Relaxed crystal structures

BeGeAs2 (I-42d), relaxed in r2SCANh:
{"group": "I-42d", "cell": {"a": 5.39, "c": 10.821}, "sites": [["Be", "4a", 0, 0, 0], ["Ge", "4b", 0, 0, 0.5], ["As", "8d", 0.2224, 0.25, 0.125]]}

GaAlAs2 (I-42d), relaxed in r2SCANh:
{"group": "I-42d", "cell": {"a": 5.661, "c": 11.327}, "sites": [["Al", "4a", 0, 0, 0], ["Ga", "4b", 0, 0, 0.5], ["As", "8d", 0.25, 0.25, 0.125]]}

CaSiAs2 (I-42d), relaxed in r2SCANh:
{"group": "I-42d", "cell": {"a": 6.808, "c": 8.322}, "sites": [["Ca", "4a", 0, 0, 0], ["Si", "4b", 0, 0, 0.5], ["As", "8d", 0.3228, 0.25, 0.125]]}

ScAlAs2 (I-42d), relaxed in r2SCANh:
{"group": "I-42d", "cell": {"a": 5.989, "c": 11.348}, "sites": [["Al", "4a", 0, 0, 0], ["Sc", "4b", 0, 0, 0.5], ["As", "8d", 0.2254, 0.25, 0.125]]}

SrSiAs2 (I-42d), relaxed in r2SCANh:
{"group": "I-42d", "cell": {"a": 7.083, "c": 8.092}, "sites": [["Sr", "4a", 0, 0, 0], ["Si", "4b", 0, 0, 0.5], ["As", "8d", 0.3369, 0.25, 0.125]]}

GaAlAs2 (R3m), relaxed in r2SCANh:
{"group": "R3m", "cell": {"a": 4.003, "c": 39.234}, "sites": [["Al", "3a", 0, 0, 0], ["Al", "3a", 0, 0, 0.2498], ["Ga", "3a", 0, 0, 0.4999], ["Ga", "3a", 0, 0, 0.7501], ["As", "3a", 0, 0, 0.0625], ["As", "3a", 0, 0, 0.3125], ["As", "3a", 0, 0, 0.5625], ["As", "3a", 0, 0, 0.8125]]}
